Relaxed structures from a DFT study of an adlayer of atomic B on Rh(211)

They can include metastable forms and reference structures, such as a clean host or a free molecule. Learned potentials proposed many of the starting structures, and made any amorphous part.

A slab (B10Rh72), relaxed in rev-vdW-DF2 with the first 36 atoms held:
82
Lattice="10.4379 0 0 -2.0876 10.227 0 0 0 25" pbc="T T F"
Rh 9.394 0.852 6
Rh 7.307 2.557 6
Rh 5.219 4.261 6
Rh 3.131 5.966 6
Rh 1.044 7.67 6
Rh -1.044 9.375 6
Rh 3.479 0 6.778
Rh 1.392 1.704 6.778
Rh -0.696 3.409 6.778
Rh 7.654 5.114 6.778
Rh 5.567 6.818 6.778
Rh 3.479 8.523 6.778
Rh 5.915 0.852 7.556
Rh 3.827 2.557 7.556
Rh 1.74 4.261 7.556
Rh -0.348 5.966 7.556
Rh 8.002 7.67 7.556
Rh 5.915 9.375 7.556
Rh 0 0 8.334
Rh 8.35 1.704 8.334
Rh 6.263 3.409 8.334
Rh 4.175 5.114 8.334
Rh 2.088 6.818 8.334
Rh 0 8.523 8.334
Rh 2.436 0.852 9.112
Rh 0.348 2.557 9.112
Rh 8.698 4.261 9.112
Rh 6.611 5.966 9.112
Rh 4.523 7.67 9.112
Rh 2.436 9.375 9.112
Rh 6.959 0 9.89
Rh 4.871 1.704 9.89
Rh 2.783 3.409 9.89
Rh 0.696 5.114 9.89
Rh -1.392 6.818 9.89
Rh 6.959 8.523 9.89
Rh 9.373 0.82 10.643
Rh 7.29 2.537 10.628
Rh 5.192 4.234 10.643
Rh 3.127 5.967 10.618
Rh 1.033 7.657 10.615
Rh -1.042 9.371 10.618
Rh 1.355 1.658 11.419
Rh 9.706 3.368 11.438
Rh 7.621 5.07 11.438
Rh 5.528 6.773 11.419
Rh 3.465 8.52 11.413
Rh 1.391 10.212 11.413
Rh 5.923 0.863 12.197
Rh 3.832 2.538 12.221
Rh 1.69 4.228 12.221
Rh -0.408 5.892 12.207
Rh 7.979 7.615 12.221
Rh 5.895 9.376 12.221
Rh 2.11 6.884 13.04
Rh 0.059 8.557 13.042
Rh 0.044 0.031 13.072
Rh 8.409 1.77 13.065
Rh 6.314 3.48 13.065
Rh 4.196 5.163 13.073
B 1.403 2.447 13.343
B 6.291 6.982 13.342
B -0.619 3.495 13.51
B 7.722 5.209 13.51
Rh 2.488 9.44 13.724
Rh 2.503 0.77 13.876
Rh 4.427 7.721 13.877
B 0.306 6.765 14.028
B 2.417 5.195 14.109
B -1.657 8.524 14.11
Rh 7.008 0.088 14.588
B 9.068 0.43 14.556
Rh 4.946 1.772 14.588
B 4.869 3.858 14.556
B 6.998 2.181 14.669
Rh 2.778 3.33 14.732
Rh 0.466 4.824 14.702
Rh 8.809 6.538 14.701
Rh 6.881 8.503 14.733
Rh 0.084 2.052 14.842
Rh 6.168 5.609 14.841
Rh 8.304 3.781 14.931

A slab (B10Rh72), relaxed in rev-vdW-DF2 with the first 36 atoms held:
82
Lattice="10.4379 0 0 -2.0876 10.227 0 0 0 25" pbc="T T F"
Rh 9.394 0.852 6
Rh 7.307 2.557 6
Rh 5.219 4.261 6
Rh 3.131 5.966 6
Rh 1.044 7.67 6
Rh -1.044 9.375 6
Rh 3.479 0 6.778
Rh 1.392 1.704 6.778
Rh -0.696 3.409 6.778
Rh 7.654 5.114 6.778
Rh 5.567 6.818 6.778
Rh 3.479 8.523 6.778
Rh 5.915 0.852 7.556
Rh 3.827 2.557 7.556
Rh 1.74 4.261 7.556
Rh -0.348 5.966 7.556
Rh 8.002 7.67 7.556
Rh 5.915 9.375 7.556
Rh 0 0 8.334
Rh 8.35 1.704 8.334
Rh 6.263 3.409 8.334
Rh 4.175 5.114 8.334
Rh 2.088 6.818 8.334
Rh 0 8.523 8.334
Rh 2.436 0.852 9.112
Rh 0.348 2.557 9.112
Rh 8.698 4.261 9.112
Rh 6.611 5.966 9.112
Rh 4.523 7.67 9.112
Rh 2.436 9.375 9.112
Rh 6.959 0 9.89
Rh 4.871 1.704 9.89
Rh 2.783 3.409 9.89
Rh 0.696 5.114 9.89
Rh -1.392 6.818 9.89
Rh 6.959 8.523 9.89
Rh 9.369 0.835 10.629
Rh 7.28 2.533 10.628
Rh 5.2 4.256 10.633
Rh 3.122 5.952 10.621
Rh 1.044 7.66 10.607
Rh -1.059 9.337 10.643
Rh 1.344 1.629 11.401
Rh 9.706 3.372 11.397
Rh 7.617 5.074 11.408
Rh 5.549 6.815 11.421
Rh 3.476 8.519 11.407
Rh 1.398 10.197 11.44
Rh 5.95 0.843 12.21
Rh 3.794 2.48 12.236
Rh -0.383 5.916 12.246
Rh 5.96 9.391 12.218
Rh 1.678 4.178 12.256
Rh 7.98 7.682 12.26
Rh 8.474 1.807 13.05
Rh 6.34 3.451 13.038
Rh 2.133 6.884 13.032
Rh 0.046 8.574 13.027
Rh 0.07 0.036 13.097
Rh 4.207 5.189 13.066
B 1.753 2.114 13.353
B -0.518 3.69 13.445
B 8.343 5.384 13.355
Rh 4.524 7.771 13.75
Rh 2.52 9.421 13.751
B 6.607 8.147 13.874
B 4.584 3.44 14.044
Rh 6.505 6.04 13.963
B 2.419 5.142 14.071
B 0.441 6.896 14.134
Rh 2.429 0.515 14.437
Rh 7.173 0.066 14.594
B 7.029 2.172 14.565
B 9.156 0.725 14.723
Rh 5.003 1.6 14.693
Rh 8.989 6.947 14.735
B -1.073 9.218 14.703
Rh 0.152 2.205 14.761
Rh 2.711 3.264 14.805
Rh 8.339 3.934 14.794
Rh 0.505 4.953 14.782
Rh 7.465 9.079 15.415

A slab (B10Rh72), relaxed in rev-vdW-DF2 with the first 36 atoms held:
82
Lattice="10.4379 0 0 -2.0876 10.227 0 0 0 25" pbc="T T F"
Rh 9.394 0.852 6
Rh 7.307 2.557 6
Rh 5.219 4.261 6
Rh 3.131 5.966 6
Rh 1.044 7.67 6
Rh -1.044 9.375 6
Rh 3.479 0 6.778
Rh 1.392 1.704 6.778
Rh -0.696 3.409 6.778
Rh 7.654 5.114 6.778
Rh 5.567 6.818 6.778
Rh 3.479 8.523 6.778
Rh 5.915 0.852 7.556
Rh 3.827 2.557 7.556
Rh 1.74 4.261 7.556
Rh -0.348 5.966 7.556
Rh 8.002 7.67 7.556
Rh 5.915 9.375 7.556
Rh 0 0 8.334
Rh 8.35 1.704 8.334
Rh 6.263 3.409 8.334
Rh 4.175 5.114 8.334
Rh 2.088 6.818 8.334
Rh 0 8.523 8.334
Rh 2.436 0.852 9.112
Rh 0.348 2.557 9.112
Rh 8.698 4.261 9.112
Rh 6.611 5.966 9.112
Rh 4.523 7.67 9.112
Rh 2.436 9.375 9.112
Rh 6.959 0 9.89
Rh 4.871 1.704 9.89
Rh 2.783 3.409 9.89
Rh 0.696 5.114 9.89
Rh -1.392 6.818 9.89
Rh 6.959 8.523 9.89
Rh 9.375 0.828 10.635
Rh 7.281 2.537 10.643
Rh 5.199 4.247 10.643
Rh 3.12 5.96 10.628
Rh 1.038 7.654 10.621
Rh -1.042 9.373 10.619
Rh 1.375 1.658 11.414
Rh 9.713 3.364 11.416
Rh 7.615 5.07 11.412
Rh 5.537 6.778 11.397
Rh 3.465 8.52 11.427
Rh 1.385 10.201 11.433
Rh 5.922 0.847 12.218
Rh 3.788 2.496 12.22
Rh 1.68 4.186 12.212
Rh -0.41 5.878 12.234
Rh 8.039 7.652 12.203
Rh 5.925 9.392 12.226
Rh 2.126 6.868 13.048
Rh 0.037 8.532 13.032
Rh 0.1 0.066 13.054
Rh 8.421 1.794 13.054
Rh 6.324 3.505 13.092
Rh 4.197 5.207 13.078
B 6.315 7.334 13.277
B 1.651 1.799 13.445
B 7.903 5.39 13.424
B -0.549 3.535 13.473
Rh 2.442 9.434 13.748
Rh 4.426 7.755 13.923
B 2.392 5.065 14.035
B 4.523 3.473 14.055
B 0.386 6.78 14.067
Rh 7.052 0.095 14.581
B 9.098 0.511 14.608
B 6.974 2.199 14.619
Rh 6.29 5.816 14.612
B -1.312 9.003 14.579
Rh 2.301 0.32 14.657
Rh 4.917 1.616 14.659
Rh 2.607 3.128 14.712
Rh 0.479 4.832 14.732
Rh 8.923 6.756 14.688
Rh 0.037 2.075 14.841
Rh 8.314 3.89 14.824
Rh 7.07 8.647 14.752

A slab (B11Rh72), relaxed in rev-vdW-DF2 with the first 36 atoms held:
83
Lattice="10.4379 0 0 -2.0876 10.227 0 0 0 25" pbc="T T F"
Rh 9.394 0.852 6
Rh 7.307 2.557 6
Rh 5.219 4.261 6
Rh 3.131 5.966 6
Rh 1.044 7.67 6
Rh -1.044 9.375 6
Rh 3.479 0 6.778
Rh 1.392 1.704 6.778
Rh -0.696 3.409 6.778
Rh 7.654 5.114 6.778
Rh 5.567 6.818 6.778
Rh 3.479 8.523 6.778
Rh 5.915 0.852 7.556
Rh 3.827 2.557 7.556
Rh 1.74 4.261 7.556
Rh -0.348 5.966 7.556
Rh 8.002 7.67 7.556
Rh 5.915 9.375 7.556
Rh 0 0 8.334
Rh 8.35 1.704 8.334
Rh 6.263 3.409 8.334
Rh 4.175 5.114 8.334
Rh 2.088 6.818 8.334
Rh 0 8.523 8.334
Rh 2.436 0.852 9.112
Rh 0.348 2.557 9.112
Rh 8.698 4.261 9.112
Rh 6.611 5.966 9.112
Rh 4.523 7.67 9.112
Rh 2.436 9.375 9.112
Rh 6.959 0 9.89
Rh 4.871 1.704 9.89
Rh 2.783 3.409 9.89
Rh 0.696 5.114 9.89
Rh -1.392 6.818 9.89
Rh 6.959 8.523 9.89
Rh 9.388 0.852 10.627
Rh 7.288 2.531 10.638
Rh 5.191 4.242 10.645
Rh 3.125 5.962 10.632
Rh 1.032 7.662 10.626
Rh -1.052 9.362 10.627
Rh 1.359 1.67 11.431
Rh 9.713 3.369 11.448
Rh 7.621 5.072 11.432
Rh 5.528 6.779 11.431
Rh 3.453 8.486 11.412
Rh 1.381 10.215 11.425
Rh 5.907 0.86 12.219
Rh 3.836 2.545 12.217
Rh 1.707 4.252 12.226
Rh -0.416 5.896 12.203
Rh 7.943 7.59 12.213
Rh 5.937 9.356 12.204
Rh 0.034 8.564 13.048
Rh 0.029 0.02 13.07
Rh 8.402 1.771 13.08
Rh 6.311 3.491 13.057
Rh 4.224 5.202 13.107
Rh 2.098 6.89 13.07
B 4.285 8.855 13.321
B 1.352 2.512 13.357
B -0.612 3.487 13.516
B 7.736 5.227 13.492
B 5.701 7.031 13.465
Rh 2.473 0.82 13.837
Rh 2.388 9.427 13.869
B 0.278 6.772 14.026
B 8.705 8.46 14.045
B 2.495 5.296 14.229
B 9.039 0.362 14.511
Rh 4.931 1.796 14.597
B 6.97 2.197 14.633
B 4.913 3.881 14.625
Rh 7.008 0.086 14.738
Rh 2.803 3.374 14.71
Rh 0.492 4.835 14.684
Rh 8.798 6.516 14.716
Rh 4.137 7.431 14.726
Rh 6.787 8.397 14.669
Rh 0.063 2.037 14.847
Rh 8.311 3.78 14.919
Rh 6.195 5.567 14.878

A slab (B11Rh72), relaxed in rev-vdW-DF2 with the first 36 atoms held:
83
Lattice="10.4379 0 0 -2.0876 10.227 0 0 0 25" pbc="T T F"
Rh 9.394 0.852 6
Rh 7.307 2.557 6
Rh 5.219 4.261 6
Rh 3.131 5.966 6
Rh 1.044 7.67 6
Rh -1.044 9.375 6
Rh 3.479 0 6.778
Rh 1.392 1.704 6.778
Rh -0.696 3.409 6.778
Rh 7.654 5.114 6.778
Rh 5.567 6.818 6.778
Rh 3.479 8.523 6.778
Rh 5.915 0.852 7.556
Rh 3.827 2.557 7.556
Rh 1.74 4.261 7.556
Rh -0.348 5.966 7.556
Rh 8.002 7.67 7.556
Rh 5.915 9.375 7.556
Rh 0 0 8.334
Rh 8.35 1.704 8.334
Rh 6.263 3.409 8.334
Rh 4.175 5.114 8.334
Rh 2.088 6.818 8.334
Rh 0 8.523 8.334
Rh 2.436 0.852 9.112
Rh 0.348 2.557 9.112
Rh 8.698 4.261 9.112
Rh 6.611 5.966 9.112
Rh 4.523 7.67 9.112
Rh 2.436 9.375 9.112
Rh 6.959 0 9.89
Rh 4.871 1.704 9.89
Rh 2.783 3.409 9.89
Rh 0.696 5.114 9.89
Rh -1.392 6.818 9.89
Rh 6.959 8.523 9.89
Rh 9.39 0.846 10.632
Rh 7.291 2.53 10.636
Rh 5.195 4.24 10.637
Rh 3.127 5.961 10.631
Rh 1.031 7.662 10.628
Rh -1.05 9.361 10.628
Rh 1.36 1.668 11.434
Rh 9.715 3.367 11.44
Rh 7.622 5.073 11.425
Rh 5.53 6.782 11.44
Rh 3.45 8.484 11.433
Rh 1.385 10.218 11.426
Rh 5.907 0.861 12.214
Rh 3.837 2.55 12.215
Rh 1.716 4.254 12.213
Rh -0.414 5.894 12.207
Rh 7.944 7.59 12.208
Rh 5.913 9.349 12.215
Rh 0.04 8.571 13.049
Rh 0.033 0.015 13.073
Rh 8.414 1.771 13.076
Rh 6.328 3.488 13.051
Rh 4.228 5.187 13.076
Rh 2.095 6.853 13.073
B 1.405 2.54 13.364
B 4.297 8.698 13.364
B -0.55 3.519 13.498
B 7.756 5.235 13.48
B 5.65 6.995 13.496
Rh 2.486 0.836 13.845
Rh 2.412 9.42 13.844
B 0.277 6.796 14.034
B 8.692 8.449 14.034
B 9.022 0.334 14.48
B 2.695 5.493 14.478
Rh 4.943 1.791 14.59
B 6.986 2.206 14.627
B 4.941 3.877 14.627
Rh 6.993 0.072 14.691
Rh 2.847 3.455 14.694
Rh 0.576 4.883 14.659
Rh 8.803 6.519 14.722
Rh 6.761 8.364 14.663
Rh 0.082 2.058 14.821
Rh 4.087 7.306 14.819
Rh 8.355 3.786 14.89
Rh 6.214 5.537 14.885

A slab (B11Rh72), relaxed in rev-vdW-DF2 with the first 36 atoms held:
83
Lattice="10.4379 0 0 -2.0876 10.227 0 0 0 25" pbc="T T F"
Rh 9.394 0.852 6
Rh 7.307 2.557 6
Rh 5.219 4.261 6
Rh 3.131 5.966 6
Rh 1.044 7.67 6
Rh -1.044 9.375 6
Rh 3.479 0 6.778
Rh 1.392 1.704 6.778
Rh -0.696 3.409 6.778
Rh 7.654 5.114 6.778
Rh 5.567 6.818 6.778
Rh 3.479 8.523 6.778
Rh 5.915 0.852 7.556
Rh 3.827 2.557 7.556
Rh 1.74 4.261 7.556
Rh -0.348 5.966 7.556
Rh 8.002 7.67 7.556
Rh 5.915 9.375 7.556
Rh 0 0 8.334
Rh 8.35 1.704 8.334
Rh 6.263 3.409 8.334
Rh 4.175 5.114 8.334
Rh 2.088 6.818 8.334
Rh 0 8.523 8.334
Rh 2.436 0.852 9.112
Rh 0.348 2.557 9.112
Rh 8.698 4.261 9.112
Rh 6.611 5.966 9.112
Rh 4.523 7.67 9.112
Rh 2.436 9.375 9.112
Rh 6.959 0 9.89
Rh 4.871 1.704 9.89
Rh 2.783 3.409 9.89
Rh 0.696 5.114 9.89
Rh -1.392 6.818 9.89
Rh 6.959 8.523 9.89
Rh 9.388 0.847 10.625
Rh 7.285 2.529 10.635
Rh 5.19 4.253 10.64
Rh 3.113 5.965 10.628
Rh 1.032 7.668 10.639
Rh -1.052 9.362 10.634
Rh 1.366 1.678 11.418
Rh 9.715 3.362 11.448
Rh 7.627 5.068 11.436
Rh 5.518 6.764 11.41
Rh 3.434 8.487 11.416
Rh 1.373 10.223 11.438
Rh 5.893 0.874 12.237
Rh 3.831 2.575 12.225
Rh 1.72 4.266 12.201
Rh -0.395 5.904 12.208
Rh 7.949 7.594 12.229
Rh 5.934 9.357 12.223
Rh 6.282 3.502 13.018
Rh 0.029 0.05 13.066
Rh 8.376 1.788 13.107
Rh 4.151 5.24 13.07
Rh 2.129 6.824 13.082
Rh 0.051 8.573 13.065
B 1.208 2.517 13.311
B 4.241 8.954 13.301
B 5.716 7.365 13.358
B -0.649 3.462 13.506
B 7.804 5.326 13.473
Rh 2.475 0.884 13.837
Rh 2.367 9.454 13.903
B 0.386 6.765 14.048
B -1.707 8.515 14.056
B 9.049 0.377 14.534
Rh 2.683 3.433 14.586
B 4.689 4.043 14.634
Rh 0.483 4.787 14.582
Rh 4.142 7.445 14.642
Rh 4.913 1.892 14.678
B 7.014 2.137 14.688
Rh 8.872 6.581 14.708
Rh 6.837 8.42 14.742
Rh 7.013 0.073 14.777
Rh 6.21 5.658 14.824
Rh 0.025 2.036 14.883
Rh 8.309 3.868 14.987
B 6.221 3.57 15.234

A slab (B11Rh72), relaxed in rev-vdW-DF2 with the first 36 atoms held:
83
Lattice="10.4379 0 0 -2.0876 10.227 0 0 0 25" pbc="T T F"
Rh 9.394 0.852 6
Rh 7.307 2.557 6
Rh 5.219 4.261 6
Rh 3.131 5.966 6
Rh 1.044 7.67 6
Rh -1.044 9.375 6
Rh 3.479 0 6.778
Rh 1.392 1.704 6.778
Rh -0.696 3.409 6.778
Rh 7.654 5.114 6.778
Rh 5.567 6.818 6.778
Rh 3.479 8.523 6.778
Rh 5.915 0.852 7.556
Rh 3.827 2.557 7.556
Rh 1.74 4.261 7.556
Rh -0.348 5.966 7.556
Rh 8.002 7.67 7.556
Rh 5.915 9.375 7.556
Rh 0 0 8.334
Rh 8.35 1.704 8.334
Rh 6.263 3.409 8.334
Rh 4.175 5.114 8.334
Rh 2.088 6.818 8.334
Rh 0 8.523 8.334
Rh 2.436 0.852 9.112
Rh 0.348 2.557 9.112
Rh 8.698 4.261 9.112
Rh 6.611 5.966 9.112
Rh 4.523 7.67 9.112
Rh 2.436 9.375 9.112
Rh 6.959 0 9.89
Rh 4.871 1.704 9.89
Rh 2.783 3.409 9.89
Rh 0.696 5.114 9.89
Rh -1.392 6.818 9.89
Rh 6.959 8.523 9.89
Rh 9.373 0.816 10.644
Rh 7.294 2.534 10.624
Rh 5.188 4.237 10.639
Rh 3.122 5.967 10.619
Rh 1.034 7.659 10.616
Rh -1.04 9.373 10.62
Rh 1.363 1.659 11.415
Rh 9.702 3.361 11.431
Rh 5.524 6.77 11.416
Rh 3.466 8.527 11.419
Rh 1.392 10.212 11.413
Rh 7.617 5.067 11.453
Rh 5.922 0.867 12.196
Rh 3.834 2.537 12.225
Rh 1.683 4.221 12.227
Rh -0.406 5.895 12.206
Rh 7.987 7.621 12.219
Rh 5.897 9.377 12.219
Rh 6.291 3.464 13.027
Rh 2.111 6.886 13.039
Rh 0.063 8.567 13.047
Rh 0.045 0.049 13.077
Rh 8.401 1.792 13.091
Rh 4.19 5.155 13.076
B 1.368 2.421 13.34
B 6.289 7.035 13.325
B -0.558 3.475 13.483
B 7.726 5.268 13.513
Rh 2.496 9.449 13.731
Rh 2.524 0.783 13.874
Rh 4.422 7.702 13.889
B 0.319 6.773 14.026
B 2.409 5.196 14.106
B -1.649 8.562 14.121
Rh 7.009 0.044 14.57
B 9.064 0.429 14.556
B 4.734 3.938 14.649
Rh 4.968 1.81 14.651
Rh 0.434 4.826 14.705
Rh 8.825 6.572 14.7
Rh 6.888 8.491 14.741
B 7.104 2.067 14.788
Rh 2.711 3.322 14.751
Rh 0.063 2.061 14.866
Rh 6.172 5.631 14.897
Rh 8.313 3.84 14.995
B 6.257 3.487 15.255

A slab (B12Rh72), relaxed in rev-vdW-DF2 with the first 36 atoms held:
84
Lattice="10.4379 0 0 -2.0876 10.227 0 0 0 25" pbc="T T F"
Rh 9.394 0.852 6
Rh 7.307 2.557 6
Rh 5.219 4.261 6
Rh 3.131 5.966 6
Rh 1.044 7.67 6
Rh -1.044 9.375 6
Rh 3.479 0 6.778
Rh 1.392 1.704 6.778
Rh -0.696 3.409 6.778
Rh 7.654 5.114 6.778
Rh 5.567 6.818 6.778
Rh 3.479 8.523 6.778
Rh 5.915 0.852 7.556
Rh 3.827 2.557 7.556
Rh 1.74 4.261 7.556
Rh -0.348 5.966 7.556
Rh 8.002 7.67 7.556
Rh 5.915 9.375 7.556
Rh 0 0 8.334
Rh 8.35 1.704 8.334
Rh 6.263 3.409 8.334
Rh 4.175 5.114 8.334
Rh 2.088 6.818 8.334
Rh 0 8.523 8.334
Rh 2.436 0.852 9.112
Rh 0.348 2.557 9.112
Rh 8.698 4.261 9.112
Rh 6.611 5.966 9.112
Rh 4.523 7.67 9.112
Rh 2.436 9.375 9.112
Rh 6.959 0 9.89
Rh 4.871 1.704 9.89
Rh 2.783 3.409 9.89
Rh 0.696 5.114 9.89
Rh -1.392 6.818 9.89
Rh 6.959 8.523 9.89
Rh 9.372 0.834 10.635
Rh 7.28 2.534 10.631
Rh 5.202 4.263 10.637
Rh 3.121 5.958 10.626
Rh 1.043 7.657 10.611
Rh -1.052 9.343 10.644
Rh 1.343 1.624 11.422
Rh 9.71 3.37 11.402
Rh 7.611 5.077 11.413
Rh 5.535 6.82 11.446
Rh 3.469 8.532 11.414
Rh 1.397 10.202 11.448
Rh 5.936 0.84 12.209
Rh 3.794 2.485 12.203
Rh 7.998 7.665 12.237
Rh 5.922 9.405 12.207
Rh 1.68 4.176 12.297
Rh -0.382 5.904 12.259
Rh 6.347 3.452 13.049
Rh 2.144 6.905 13.036
Rh 0.049 8.573 13.037
Rh 0.035 0.028 13.131
Rh 8.459 1.814 13.05
Rh 4.182 5.186 13.067
B 8.312 5.427 13.348
B 1.632 2.173 13.371
B -0.514 3.705 13.448
B 6.671 8.182 13.726
Rh 2.529 9.424 13.751
Rh 4.525 7.794 13.887
B 4.574 3.436 13.98
B 2.423 5.217 14.12
Rh 6.473 6.017 14.095
B 0.446 6.88 14.135
Rh 2.368 0.532 14.452
Rh 7.124 0.114 14.637
B 7.084 2.222 14.612
B 9.089 0.754 14.733
B -1.108 9.122 14.658
Rh 4.987 1.633 14.767
Rh 0.094 2.221 14.815
Rh 2.718 3.236 14.83
Rh 8.345 3.967 14.8
Rh 0.526 4.943 14.808
Rh 9 6.933 14.769
B 5.987 7.598 15.294
Rh 7.39 9.083 15.446
B 3.336 1.536 15.851

A slab (B12Rh72), relaxed in rev-vdW-DF2 with the first 36 atoms held:
84
Lattice="10.4379 0 0 -2.0876 10.227 0 0 0 25" pbc="T T F"
Rh 9.394 0.852 6
Rh 7.307 2.557 6
Rh 5.219 4.261 6
Rh 3.131 5.966 6
Rh 1.044 7.67 6
Rh -1.044 9.375 6
Rh 3.479 0 6.778
Rh 1.392 1.704 6.778
Rh -0.696 3.409 6.778
Rh 7.654 5.114 6.778
Rh 5.567 6.818 6.778
Rh 3.479 8.523 6.778
Rh 5.915 0.852 7.556
Rh 3.827 2.557 7.556
Rh 1.74 4.261 7.556
Rh -0.348 5.966 7.556
Rh 8.002 7.67 7.556
Rh 5.915 9.375 7.556
Rh 0 0 8.334
Rh 8.35 1.704 8.334
Rh 6.263 3.409 8.334
Rh 4.175 5.114 8.334
Rh 2.088 6.818 8.334
Rh 0 8.523 8.334
Rh 2.436 0.852 9.112
Rh 0.348 2.557 9.112
Rh 8.698 4.261 9.112
Rh 6.611 5.966 9.112
Rh 4.523 7.67 9.112
Rh 2.436 9.375 9.112
Rh 6.959 0 9.89
Rh 4.871 1.704 9.89
Rh 2.783 3.409 9.89
Rh 0.696 5.114 9.89
Rh -1.392 6.818 9.89
Rh 6.959 8.523 9.89
Rh 9.377 0.817 10.643
Rh 7.297 2.541 10.632
Rh 5.194 4.235 10.645
Rh 3.129 5.966 10.618
Rh 1.04 7.659 10.611
Rh -1.04 9.373 10.612
Rh 1.362 1.656 11.43
Rh 9.712 3.372 11.434
Rh 7.63 5.081 11.438
Rh 5.527 6.778 11.423
Rh 3.468 8.525 11.423
Rh 1.394 10.215 11.438
Rh 5.928 0.865 12.181
Rh 3.837 2.529 12.236
Rh 1.696 4.235 12.224
Rh -0.402 5.885 12.206
Rh 7.977 7.618 12.22
Rh 5.886 9.377 12.226
Rh 2.127 6.876 13.044
Rh 0.045 8.523 13.01
Rh 0.038 0.021 13.05
Rh 8.427 1.756 13.076
Rh 6.316 3.474 13.059
Rh 4.208 5.159 13.079
B 1.517 2.475 13.35
B 6.334 6.912 13.343
B -0.588 3.502 13.497
B 7.738 5.204 13.509
Rh 4.484 7.709 13.848
Rh 2.462 9.387 13.812
Rh 2.427 0.711 13.967
B 0.317 6.753 14.02
B 2.433 5.202 14.134
B -1.632 8.533 14.122
B 9.151 0.449 14.597
B 7.037 2.189 14.599
B 4.882 3.909 14.58
Rh 7.039 0.056 14.658
Rh 4.977 1.807 14.695
Rh 0.478 4.826 14.714
Rh 8.822 6.541 14.699
Rh 6.906 8.508 14.72
Rh 0.117 2.064 14.827
Rh 2.787 3.359 14.79
Rh 8.331 3.781 14.918
Rh 6.198 5.591 14.87
B 3.67 0.281 15.41
B 3.189 10.1 15.597

A slab (B12Rh72), relaxed in rev-vdW-DF2 with the first 36 atoms held:
84
Lattice="10.4379 0 0 -2.0876 10.227 0 0 0 25" pbc="T T F"
Rh 9.394 0.852 6
Rh 7.307 2.557 6
Rh 5.219 4.261 6
Rh 3.131 5.966 6
Rh 1.044 7.67 6
Rh -1.044 9.375 6
Rh 3.479 0 6.778
Rh 1.392 1.704 6.778
Rh -0.696 3.409 6.778
Rh 7.654 5.114 6.778
Rh 5.567 6.818 6.778
Rh 3.479 8.523 6.778
Rh 5.915 0.852 7.556
Rh 3.827 2.557 7.556
Rh 1.74 4.261 7.556
Rh -0.348 5.966 7.556
Rh 8.002 7.67 7.556
Rh 5.915 9.375 7.556
Rh 0 0 8.334
Rh 8.35 1.704 8.334
Rh 6.263 3.409 8.334
Rh 4.175 5.114 8.334
Rh 2.088 6.818 8.334
Rh 0 8.523 8.334
Rh 2.436 0.852 9.112
Rh 0.348 2.557 9.112
Rh 8.698 4.261 9.112
Rh 6.611 5.966 9.112
Rh 4.523 7.67 9.112
Rh 2.436 9.375 9.112
Rh 6.959 0 9.89
Rh 4.871 1.704 9.89
Rh 2.783 3.409 9.89
Rh 0.696 5.114 9.89
Rh -1.392 6.818 9.89
Rh 6.959 8.523 9.89
Rh 9.377 0.827 10.64
Rh 7.287 2.538 10.614
Rh 5.208 4.252 10.635
Rh 3.12 5.962 10.636
Rh 1.031 7.656 10.639
Rh -1.047 9.369 10.639
Rh 1.368 1.664 11.44
Rh 9.707 3.342 11.424
Rh 7.601 5.064 11.401
Rh 5.529 6.783 11.412
Rh 3.464 8.515 11.43
Rh 1.364 10.203 11.45
Rh 5.921 0.845 12.213
Rh 3.807 2.546 12.213
Rh -0.39 5.905 12.218
Rh 7.998 7.67 12.232
Rh 5.898 9.374 12.222
Rh 1.721 4.201 12.285
Rh 8.325 1.713 12.993
Rh 6.304 3.416 13.011
Rh 0.044 0.087 13.078
Rh 4.262 5.158 13.09
Rh 2.141 6.857 13.063
Rh 0.008 8.58 13.111
B -0.028 3.681 13.35
B 7.798 5.855 13.315
B 3.487 0.889 13.442
B 6.315 7.11 13.362
B 1.536 1.816 13.497
Rh 2.439 9.375 13.814
Rh 4.472 7.733 13.905
B 0.376 6.798 14.035
Rh 8.523 4.07 14.166
B 2.57 5.207 14.175
Rh 6.97 0.031 14.548
B 4.968 3.795 14.5
B 8.972 0.522 14.558
Rh 5.008 1.713 14.602
B -1.382 9.018 14.597
Rh 2.805 3.244 14.688
Rh 7.019 8.633 14.715
Rh 6.326 5.611 14.761
Rh 8.952 6.804 14.846
Rh -0.052 2.144 14.869
Rh 0.596 4.934 14.907
Rh 2.14 0.424 14.96
B 9.104 5.025 15.776
B 1.652 2.202 15.888
